Relaxed point defects in Al2O3 (R-3c)

Each is one defect in a periodic cell, named by the atoms that it adds and removes. Nearby atoms may have rearranged, and its site needn't be the most stable one. Unless it was free, the lattice is the bulk crystal's, which may come from another functional.

Mn in place of one Al atom (Al31MnO48, charge +4, atomic moments summing to 3.8 μB), loosely relaxed in r2SCAN:
80
Lattice="-4.7591 -8.2431 0 -9.5183 0 0 -4.7591 -2.7477 -8.6635" pbc="T T T"
Al -14.271 -8.249 -8.424
Al -9.551 -8.221 -8.433
Al -7.14 -4.178 -8.443
Al -11.855 -4.11 -8.433
O -13.326 -9.624 -7.588
O -8.643 -9.636 -7.569
O -15.939 -8.37 -7.597
O -11.181 -8.363 -7.577
O -8.791 -6.763 -7.583
O -13.551 -6.739 -7.591
O -10.968 -5.488 -7.583
O -6.198 -5.504 -7.577
O -13.528 -4.176 -7.561
O -8.777 -4.234 -7.596
O -6.352 -2.686 -7.576
O -11.162 -2.624 -7.57
Al -9.495 -2.754 -6.753
Al -11.893 -6.855 -6.748
Al -7.142 -6.876 -6.75
Mn -4.758 -2.752 -6.698
Al -16.614 -9.611 -6.251
Al -14.291 -5.54 -6.251
Al -9.525 -5.503 -6.257
Al -11.929 -9.563 -6.245
O -14.986 -9.73 -5.413
O -10.265 -9.742 -5.407
O -12.64 -8.114 -5.404
O -7.87 -8.148 -5.426
O -15.213 -6.884 -5.416
O -10.447 -6.872 -5.421
O -12.635 -5.596 -5.432
O -7.866 -5.605 -5.422
O -10.243 -4.008 -5.412
O -5.466 -4.017 -5.41
O -12.826 -2.727 -5.413
O -8.038 -2.743 -5.443
Al -14.278 -8.237 -4.563
Al -9.507 -8.221 -4.574
Al -11.894 -4.139 -4.57
Al -7.155 -4.117 -4.572
Al -11.888 -6.878 -4.097
Al -7.131 -6.875 -4.089
Al -9.521 -2.75 -4.09
Al -4.754 -2.747 -4.028
O -10.962 -8.25 -3.264
O -8.776 -6.981 -3.257
O -6.397 -5.381 -3.264
O -8.589 -4.114 -3.253
O -11.171 -2.856 -3.265
O -6.203 -8.247 -3.237
O -13.541 -6.983 -3.247
O -11.171 -5.39 -3.249
O -3.831 -4.128 -3.246
O -6.411 -2.862 -3.248
O -8.776 -1.27 -3.234
O -4.019 -1.259 -3.24
Al -9.513 -5.497 -2.419
Al -4.76 -5.495 -2.409
Al -7.123 -1.363 -2.413
Al -2.371 -1.378 -2.414
Al -9.506 -8.251 -1.922
Al -14.283 -8.249 -1.905
Al -11.91 -4.137 -1.924
Al -7.144 -4.11 -1.922
O -7.849 -8.36 -1.071
O -12.626 -8.343 -1.081
O -10.229 -6.768 -1.088
O -5.505 -6.768 -1.066
O -12.838 -5.511 -1.071
O -8.071 -5.476 -1.096
O -10.262 -4.252 -1.099
O -5.497 -4.232 -1.087
O -3.11 -2.65 -1.087
O -7.879 -2.618 -1.058
O -10.428 -1.388 -1.066
O -5.683 -1.37 -1.088
Al -11.864 -6.864 -0.274
Al -7.168 -6.832 -0.277
Al -9.539 -2.793 -0.269
Al -4.763 -2.746 -0.252

Mn in place of one Al atom (Al31MnO48, charge +2, atomic moments summing to 2 μB), loosely relaxed in r2SCAN:
80
Lattice="-4.7591 -8.2431 0 -9.5183 0 0 -4.7591 -2.7477 -8.6635" pbc="T T T"
Al -14.278 -8.24 -8.427
Al -9.529 -8.235 -8.432
Al -11.88 -4.117 -8.432
Al -7.135 -4.15 -8.443
O -13.344 -9.616 -7.585
O -8.603 -9.614 -7.563
O -15.933 -8.359 -7.591
O -11.175 -8.36 -7.578
O -8.79 -6.758 -7.581
O -13.544 -6.749 -7.587
O -10.968 -5.489 -7.581
O -6.206 -5.496 -7.581
O -13.54 -4.237 -7.575
O -8.78 -4.233 -7.593
O -6.4 -2.655 -7.57
O -11.169 -2.628 -7.577
Al -11.89 -6.858 -6.742
Al -7.14 -6.869 -6.744
Al -9.508 -2.759 -6.748
Mn -4.757 -2.753 -6.682
Al -16.623 -9.603 -6.265
Al -11.926 -9.591 -6.255
Al -14.273 -5.533 -6.265
Al -9.515 -5.502 -6.256
O -14.998 -9.732 -5.413
O -10.261 -9.737 -5.406
O -12.63 -8.131 -5.407
O -7.862 -8.139 -5.424
O -15.199 -6.878 -5.419
O -10.439 -6.877 -5.42
O -12.626 -5.613 -5.418
O -7.862 -5.61 -5.419
O -10.244 -4.014 -5.417
O -5.467 -4.023 -5.405
O -8.05 -2.754 -5.438
O -12.816 -2.736 -5.408
Al -14.28 -8.239 -4.564
Al -9.501 -8.224 -4.569
Al -11.89 -4.149 -4.567
Al -7.164 -4.119 -4.566
Al -11.894 -6.88 -4.092
Al -7.126 -6.864 -4.094
Al -9.526 -2.746 -4.092
Al -4.755 -2.745 -4.029
O -10.967 -8.249 -3.257
O -8.781 -6.977 -3.256
O -11.17 -5.386 -3.251
O -6.401 -5.375 -3.253
O -8.596 -4.114 -3.257
O -11.175 -2.859 -3.265
O -8.785 -1.266 -3.252
O -6.21 -8.238 -3.248
O -13.551 -6.977 -3.249
O -3.829 -4.122 -3.245
O -6.41 -2.858 -3.246
O -4.022 -1.255 -3.247
Al -9.515 -5.494 -2.415
Al -4.752 -5.493 -2.414
Al -7.141 -1.37 -2.408
Al -2.367 -1.372 -2.418
Al -14.281 -8.243 -1.92
Al -9.513 -8.247 -1.927
Al -11.9 -4.128 -1.922
Al -7.141 -4.115 -1.923
O -12.629 -8.353 -1.085
O -7.861 -8.356 -1.08
O -10.239 -6.762 -1.089
O -5.496 -6.77 -1.061
O -12.827 -5.507 -1.078
O -8.066 -5.49 -1.092
O -10.249 -4.241 -1.089
O -5.488 -4.241 -1.086
O -7.866 -2.635 -1.078
O -3.106 -2.641 -1.082
O -10.437 -1.383 -1.093
O -5.683 -1.375 -1.084
Al -11.88 -6.875 -0.263
Al -7.159 -6.849 -0.263
Al -9.523 -2.757 -0.26
Al -4.763 -2.749 -0.242

Mn in place of one Al atom (Al31MnO48, atomic moments summing to 3.9 μB), relaxed in r2SCAN:
80
Lattice="-4.7591 -8.2431 0 -9.5183 0 0 -4.7591 -2.7477 -8.6635" pbc="T T T"
Al -14.265 -8.238 -8.425
Al -9.509 -8.22 -8.434
Al -11.879 -4.114 -8.436
Al -7.151 -4.14 -8.438
O -13.359 -9.616 -7.583
O -8.502 -9.492 -7.62
O -11.163 -8.359 -7.584
O -15.884 -8.328 -7.58
O -13.542 -6.755 -7.581
O -8.782 -6.738 -7.586
O -10.974 -5.495 -7.585
O -6.213 -5.489 -7.574
O -13.53 -4.268 -7.591
O -8.793 -4.23 -7.586
O -11.164 -2.632 -7.585
O -6.478 -2.645 -7.602
Mn -4.758 -2.741 -6.759
Al -11.894 -6.868 -6.743
Al -7.134 -6.869 -6.738
Al -9.519 -2.751 -6.74
Al -16.643 -9.6 -6.276
Al -11.921 -9.617 -6.266
Al -9.515 -5.498 -6.26
Al -14.285 -5.507 -6.232
O -15.002 -9.732 -5.415
O -10.27 -9.736 -5.413
O -12.63 -8.134 -5.417
O -7.865 -8.134 -5.413
O -15.201 -6.882 -5.405
O -10.437 -6.877 -5.421
O -12.62 -5.612 -5.415
O -7.873 -5.616 -5.408
O -10.244 -4.015 -5.417
O -8.059 -2.755 -5.412
O -12.793 -2.739 -5.397
O -5.499 -4.104 -5.301
Al -14.277 -8.248 -4.569
Al -9.51 -8.243 -4.572
Al -11.887 -4.133 -4.571
Al -7.155 -4.138 -4.552
Al -11.896 -6.875 -4.096
Al -7.135 -6.876 -4.087
Al -4.768 -2.78 -4.089
Al -9.517 -2.748 -4.094
O -10.977 -8.25 -3.257
O -13.546 -6.984 -3.25
O -11.161 -5.389 -3.259
O -4.036 -1.273 -3.261
O -6.214 -8.249 -3.246
O -8.79 -6.986 -3.25
O -6.426 -5.404 -3.212
O -8.6 -4.124 -3.247
O -3.823 -4.125 -3.244
O -11.163 -2.86 -3.25
O -6.415 -2.862 -3.237
O -8.79 -1.264 -3.248
Al -9.519 -5.499 -2.409
Al -4.754 -5.498 -2.41
Al -7.141 -1.377 -2.41
Al -2.383 -1.375 -2.417
Al -14.275 -8.246 -1.92
Al -9.521 -8.245 -1.933
Al -11.893 -4.117 -1.935
Al -7.136 -4.124 -1.919
O -12.621 -8.351 -1.08
O -7.871 -8.357 -1.099
O -10.244 -6.758 -1.093
O -5.479 -6.763 -1.072
O -12.81 -5.481 -1.111
O -8.064 -5.493 -1.079
O -10.244 -4.232 -1.091
O -5.484 -4.231 -1.081
O -7.866 -2.637 -1.084
O -3.108 -2.635 -1.088
O -10.439 -1.378 -1.079
O -5.678 -1.374 -1.087
Al -7.142 -6.868 -0.256
Al -11.888 -6.842 -0.253
Al -9.518 -2.758 -0.245
Al -4.758 -2.745 -0.242

Mn in place of one Al atom (Al31MnO48, charge -2), loosely relaxed in r2SCAN:
80
Lattice="-4.7591 -8.2431 0 -9.5183 0 0 -4.7591 -2.7477 -8.6635" pbc="T T T"
Al -9.508 -8.253 -8.415
Al -14.275 -8.244 -8.424
Al -11.907 -4.124 -8.415
Al -7.13 -4.113 -8.412
O -13.39 -9.601 -7.59
O -8.498 -9.496 -7.645
O -15.891 -8.331 -7.59
O -11.162 -8.346 -7.591
O -13.542 -6.799 -7.591
O -8.779 -6.742 -7.583
O -10.965 -5.511 -7.583
O -6.224 -5.499 -7.591
O -13.489 -4.38 -7.645
O -8.804 -4.234 -7.585
O -11.162 -2.645 -7.591
O -6.561 -2.613 -7.647
Al -11.914 -6.883 -6.741
Al -7.116 -6.882 -6.741
Al -9.516 -2.726 -6.743
Mn -4.756 -2.75 -6.648
Al -16.737 -9.662 -6.28
Al -11.815 -9.667 -6.28
Al -9.516 -5.496 -6.265
Al -14.273 -5.403 -6.279
O -15.011 -9.732 -5.42
O -12.621 -8.142 -5.421
O -7.866 -8.126 -5.413
O -15.192 -6.864 -5.42
O -10.437 -6.857 -5.411
O -12.618 -5.612 -5.414
O -7.878 -5.617 -5.409
O -10.233 -4.018 -5.411
O -8.066 -2.752 -5.414
O -10.306 -9.635 -5.296
O -5.538 -4.113 -5.295
O -12.702 -2.744 -5.295
Al -14.275 -8.244 -4.601
Al -9.513 -8.224 -4.555
Al -11.879 -4.137 -4.554
Al -7.157 -4.13 -4.557
Al -4.756 -2.748 -4.189
Al -11.903 -6.876 -4.104
Al -7.126 -6.875 -4.102
Al -9.517 -2.741 -4.102
O -6.211 -8.248 -3.254
O -13.548 -6.982 -3.255
O -8.787 -6.971 -3.257
O -11.158 -5.389 -3.256
O -8.602 -4.13 -3.256
O -8.786 -1.259 -3.255
O -10.989 -8.214 -3.213
O -6.426 -5.41 -3.214
O -3.832 -4.122 -3.241
O -11.133 -2.862 -3.213
O -6.408 -2.866 -3.241
O -4.031 -1.26 -3.241
Al -9.517 -5.497 -2.401
Al -4.75 -5.491 -2.408
Al -7.133 -1.385 -2.408
Al -2.386 -1.374 -2.409
Al -9.529 -8.251 -1.935
Al -14.274 -8.243 -1.911
Al -11.897 -4.108 -1.935
Al -7.125 -4.129 -1.933
O -12.619 -8.359 -1.089
O -7.888 -8.354 -1.125
O -10.249 -6.759 -1.094
O -5.487 -6.755 -1.089
O -12.802 -5.478 -1.124
O -8.058 -5.5 -1.095
O -10.242 -4.233 -1.094
O -5.482 -4.236 -1.081
O -7.858 -2.659 -1.124
O -3.109 -2.634 -1.081
O -10.443 -1.377 -1.089
O -5.679 -1.379 -1.081
Al -7.154 -6.887 -0.241
Al -11.902 -6.848 -0.238
Al -9.495 -2.754 -0.238
Al -4.757 -2.75 -0.24

Mn in place of one Al atom (Al31MnO48, charge -1, atomic moments summing to 4.7 μB), loosely relaxed in r2SCAN:
80
Lattice="-4.7591 -8.2431 0 -9.5183 0 0 -4.7591 -2.7477 -8.6635" pbc="T T T"
Al -14.275 -8.244 -8.418
Al -9.512 -8.216 -8.432
Al -11.873 -4.14 -8.432
Al -7.162 -4.134 -8.432
O -13.398 -9.598 -7.575
O -8.481 -9.449 -7.622
O -11.159 -8.359 -7.58
O -15.885 -8.326 -7.575
O -13.541 -6.807 -7.575
O -8.776 -6.736 -7.586
O -10.961 -5.518 -7.586
O -6.214 -5.489 -7.58
O -13.456 -4.417 -7.622
O -8.811 -4.234 -7.586
O -11.173 -2.64 -7.58
O -6.611 -2.623 -7.623
Mn -4.757 -2.749 -6.93
Al -11.9 -6.881 -6.737
Al -7.125 -6.87 -6.738
Al -9.522 -2.739 -6.737
Al -16.668 -9.617 -6.251
Al -11.89 -9.63 -6.25
Al -14.267 -5.486 -6.251
Al -9.516 -5.496 -6.259
O -15.003 -9.728 -5.406
O -12.627 -8.134 -5.406
O -7.863 -8.12 -5.404
O -15.195 -6.873 -5.406
O -10.435 -6.867 -5.412
O -12.614 -5.618 -5.404
O -7.87 -5.609 -5.412
O -10.244 -4.016 -5.412
O -8.071 -2.754 -5.404
O -10.309 -9.682 -5.331
O -5.496 -4.092 -5.33
O -12.743 -2.718 -5.331
Al -14.275 -8.244 -4.573
Al -9.522 -8.243 -4.566
Al -11.892 -4.119 -4.566
Al -7.134 -4.129 -4.566
Al -4.756 -2.749 -4.171
Al -11.897 -6.869 -4.091
Al -7.137 -6.872 -4.091
Al -9.514 -2.749 -4.091
O -8.793 -6.976 -3.254
O -11.159 -5.381 -3.254
O -8.595 -4.131 -3.255
O -10.989 -8.224 -3.217
O -6.214 -8.245 -3.245
O -13.547 -6.981 -3.244
O -6.418 -5.408 -3.217
O -3.827 -4.115 -3.246
O -11.141 -2.857 -3.217
O -6.404 -2.871 -3.246
O -8.787 -1.261 -3.245
O -4.039 -1.259 -3.246
Al -9.516 -5.497 -2.407
Al -4.746 -5.489 -2.413
Al -7.135 -1.389 -2.413
Al -2.389 -1.37 -2.413
Al -14.275 -8.244 -1.918
Al -9.529 -8.247 -1.937
Al -11.891 -4.109 -1.937
Al -7.128 -4.133 -1.937
O -12.63 -8.357 -1.065
O -7.887 -8.356 -1.119
O -10.246 -6.756 -1.088
O -5.483 -6.765 -1.065
O -12.805 -5.478 -1.119
O -8.061 -5.5 -1.087
O -10.241 -4.237 -1.088
O -5.481 -4.235 -1.082
O -7.856 -2.658 -1.12
O -3.109 -2.634 -1.082
O -10.435 -1.37 -1.065
O -5.681 -1.38 -1.082
Al -7.166 -6.879 -0.24
Al -11.889 -6.841 -0.24
Al -9.494 -2.77 -0.241
Al -4.757 -2.749 -0.239

Mn in place of one Al atom (Al31MnO48, charge +3, atomic moments summing to 1.1 μB), loosely relaxed in r2SCAN:
80
Lattice="-4.7591 -8.2431 0 -9.5183 0 0 -4.7591 -2.7477 -8.6635" pbc="T T T"
Al -14.274 -8.247 -8.422
Al -9.538 -8.227 -8.439
Al -7.147 -4.174 -8.441
Al -11.864 -4.11 -8.441
O -13.327 -9.625 -7.588
O -8.635 -9.627 -7.569
O -15.935 -8.366 -7.591
O -11.176 -8.365 -7.58
O -8.791 -6.762 -7.583
O -13.549 -6.745 -7.588
O -10.971 -5.485 -7.585
O -6.2 -5.504 -7.582
O -13.524 -4.191 -7.553
O -8.779 -4.236 -7.588
O -6.359 -2.687 -7.591
O -11.165 -2.622 -7.578
Al -11.891 -6.852 -6.748
Al -7.146 -6.871 -6.743
Al -9.505 -2.756 -6.75
Mn -4.76 -2.752 -6.69
Al -16.616 -9.608 -6.258
Al -14.288 -5.546 -6.251
Al -9.521 -5.501 -6.258
Al -11.927 -9.566 -6.248
O -14.989 -9.734 -5.41
O -10.268 -9.737 -5.402
O -12.635 -8.117 -5.41
O -7.867 -8.143 -5.429
O -15.209 -6.887 -5.412
O -10.446 -6.872 -5.42
O -12.632 -5.599 -5.431
O -7.868 -5.608 -5.421
O -10.244 -4.004 -5.417
O -5.471 -4.026 -5.404
O -12.821 -2.726 -5.407
O -8.04 -2.745 -5.447
Al -14.276 -8.239 -4.562
Al -9.5 -8.219 -4.573
Al -11.894 -4.143 -4.573
Al -7.162 -4.12 -4.566
Al -11.896 -6.876 -4.095
Al -7.126 -6.864 -4.09
Al -9.528 -2.75 -4.085
Al -4.76 -2.748 -4.028
O -10.971 -8.251 -3.262
O -8.777 -6.982 -3.252
O -11.169 -5.387 -3.25
O -6.403 -5.377 -3.259
O -8.593 -4.111 -3.255
O -11.172 -2.856 -3.254
O -8.781 -1.267 -3.252
O -6.21 -8.246 -3.243
O -13.547 -6.978 -3.247
O -3.828 -4.122 -3.245
O -6.412 -2.86 -3.243
O -4.024 -1.256 -3.244
Al -9.512 -5.49 -2.421
Al -4.758 -5.494 -2.418
Al -7.137 -1.372 -2.412
Al -2.379 -1.37 -2.419
Al -9.516 -8.251 -1.923
Al -14.267 -8.238 -1.922
Al -11.906 -4.133 -1.92
Al -7.137 -4.116 -1.922
O -7.858 -8.364 -1.076
O -12.624 -8.344 -1.076
O -10.234 -6.762 -1.089
O -5.502 -6.77 -1.073
O -12.831 -5.509 -1.076
O -8.069 -5.485 -1.091
O -10.256 -4.248 -1.092
O -5.49 -4.24 -1.085
O -7.873 -2.629 -1.071
O -3.109 -2.641 -1.084
O -10.413 -1.382 -1.067
O -5.682 -1.376 -1.082
Al -11.869 -6.863 -0.274
Al -7.159 -6.843 -0.275
Al -9.524 -2.79 -0.261
Al -4.766 -2.752 -0.242

Mn in place of one Al atom (Al75MnO114, charge +1, atomic moments summing to 2.9 μB), relaxed in r2SCAN:
190
Lattice="7.1387 9.6169 4.3317 11.8978 -1.3738 -4.3317 -4.7591 10.9908 -4.3317" pbc="T T T"
O 7.878 8.145 -7.564
O 5.494 9.712 -7.565
O 8.044 10.993 -7.564
Mn 7.139 9.617 -6.679
Al 7.14 6.831 -6.262
Al 4.726 11.009 -6.262
Al 9.551 11.011 -6.262
O 8.788 4.236 -5.42
O 6.217 5.491 -5.415
O 10.974 5.498 -5.415
O 4.034 6.761 -5.416
O 8.784 6.765 -5.419
O 6.423 8.344 -5.407
O 1.654 8.355 -5.415
O 11.164 8.356 -5.416
O 3.847 9.618 -5.419
O 8.599 9.633 -5.408
O 1.655 10.879 -5.42
O 6.395 10.873 -5.407
O 11.173 10.881 -5.415
O 4.027 12.479 -5.415
O 8.786 12.467 -5.419
O 6.218 13.734 -5.416
O 10.974 13.735 -5.42
O 8.789 14.998 -5.415
Al 7.14 4.117 -4.57
Al 11.899 4.127 -4.575
Al 0.004 8.24 -4.575
Al 4.731 8.242 -4.559
Al 9.534 8.219 -4.559
Al 2.375 12.366 -4.57
Al 7.152 12.39 -4.559
Al 11.902 12.368 -4.57
Al 9.514 16.485 -4.575
Al 11.881 1.392 -4.106
Al 4.759 5.492 -4.09
Al 9.517 5.487 -4.091
Al -2.355 9.622 -4.106
Al 2.374 9.623 -4.091
Al 11.901 9.618 -4.09
Al 4.757 13.74 -4.09
Al 9.527 13.741 -4.091
Al 11.891 17.836 -4.106
Al 7.139 9.617 -4.023
O 8.069 -0.01 -3.255
O 12.624 2.853 -3.251
O 10.44 4.119 -3.252
O 3.111 5.385 -3.25
O 5.492 6.989 -3.259
O -1.461 8.248 -3.251
O 8.061 8.239 -3.251
O 0.727 9.507 -3.252
O 5.485 9.507 -3.251
O 10.238 9.504 -3.259
O 7.871 11.104 -3.251
O 5.687 12.358 -3.259
O -1.663 13.625 -3.255
O 5.489 15.221 -3.25
O 10.25 15.225 -3.252
O 15.011 15.235 -3.256
O 10.254 17.749 -3.251
O 10.244 1.252 -3.246
O 7.87 2.856 -3.249
O 5.682 4.122 -3.25
O 7.868 5.382 -3.249
O 12.626 5.382 -3.249
O 0.728 6.982 -3.249
O 10.245 6.976 -3.249
O 3.299 8.247 -3.249
O 12.818 8.244 -3.25
O -1.657 11.11 -3.246
O 3.107 11.102 -3.249
O 12.626 11.103 -3.25
O 0.919 12.364 -3.249
O 10.441 12.366 -3.249
O 3.108 13.626 -3.25
O 7.873 13.627 -3.249
O 12.628 13.63 -3.249
O 8.063 16.487 -3.249
O 12.831 16.488 -3.246
Al 4.762 2.748 -2.409
Al 9.518 2.754 -2.406
Al 14.273 2.755 -2.409
Al -2.371 6.869 -2.409
Al 2.378 6.867 -2.407
Al 7.138 6.862 -2.401
Al 11.901 6.869 -2.407
Al 0.006 10.989 -2.406
Al 4.753 10.995 -2.401
Al 9.525 10.994 -2.401
Al 14.276 10.992 -2.409
Al 2.379 15.11 -2.409
Al 7.138 15.115 -2.407
Al 11.894 15.108 -2.406
Al 9.514 19.226 -2.409
Al 4.764 0.001 -1.932
Al 2.381 4.123 -1.925
Al 7.137 4.12 -1.923
Al 11.897 4.123 -1.927
Al 0.002 8.243 -1.927
Al 4.756 8.244 -1.916
Al 9.52 8.24 -1.916
Al 14.276 8.243 -1.925
Al 2.379 12.367 -1.923
Al 7.141 12.367 -1.916
Al 11.9 12.364 -1.923
Al 16.654 12.368 -1.932
Al -0.001 16.482 -1.932
Al 4.76 16.485 -1.925
Al 9.518 16.485 -1.927
O 4.036 1.484 -1.085
O 1.454 2.742 -1.076
O 6.218 2.747 -1.083
O -0.732 4.011 -1.084
O 4.029 4.007 -1.082
O 8.79 4.01 -1.084
O 1.649 5.607 -1.084
O 6.409 5.609 -1.085
O 11.17 5.607 -1.084
O 15.929 5.603 -1.084
O 3.837 6.87 -1.085
O 8.595 6.868 -1.082
O 13.357 6.868 -1.084
O 1.651 8.131 -1.084
O 6.411 8.132 -1.085
O 11.169 8.131 -1.085
O 15.935 8.131 -1.076
O 4.03 9.731 -1.082
O 8.789 9.729 -1.085
O 13.552 9.729 -1.082
O 1.458 10.99 -1.084
O 6.217 10.99 -1.085
O 10.975 10.989 -1.085
O 15.734 10.996 -1.085
O 4.032 12.253 -1.085
O 8.792 12.252 -1.082
O 13.548 12.254 -1.083
O 1.651 13.849 -1.082
O 6.411 13.85 -1.085
O 11.169 13.85 -1.084
O 3.836 15.114 -1.082
O 8.597 15.113 -1.085
O 1.647 16.371 -1.086
O 6.411 16.376 -1.084
O 4.028 17.978 -1.076
O 6.219 19.236 -1.084
Al 2.398 1.375 -0.265
Al 16.647 9.632 -0.264
Al 2.372 17.843 -0.265
Al 4.758 5.495 -0.244
Al 9.519 5.495 -0.241
Al 2.379 9.617 -0.241
Al 7.139 9.617 -0.24
Al 11.899 9.616 -0.244
Al 4.76 13.74 -0.244
Al 9.519 13.739 -0.241
Al 4.763 2.75 0.238
Al 2.379 6.87 0.24
Al 7.14 6.868 0.243
Al 11.897 6.868 0.24
Al 4.758 10.991 0.243
Al 9.519 10.992 0.243
Al 14.274 10.993 0.238
Al 2.38 15.108 0.238
Al 7.14 15.112 0.24
O 5.486 4.232 1.081
O 3.301 5.495 1.083
O 8.061 5.496 1.085
O 5.489 6.759 1.083
O 10.247 6.757 1.084
O 3.108 8.355 1.084
O 7.866 8.356 1.086
O 12.628 8.354 1.082
O 5.684 9.617 1.086
O 10.439 9.617 1.083
O 3.109 10.879 1.085
O 7.867 10.877 1.086
O 12.629 10.878 1.081
O 5.489 12.475 1.083
O 10.247 12.476 1.085
O 3.302 13.741 1.081
O 8.062 13.738 1.084
O 5.489 15.002 1.082
Al 4.758 8.242 1.917
Al 9.519 8.242 1.917
Al 7.139 12.366 1.917
Al 7.139 9.617 2.407
O 6.22 8.241 3.257
O 8.79 9.509 3.258
O 6.407 11.101 3.258
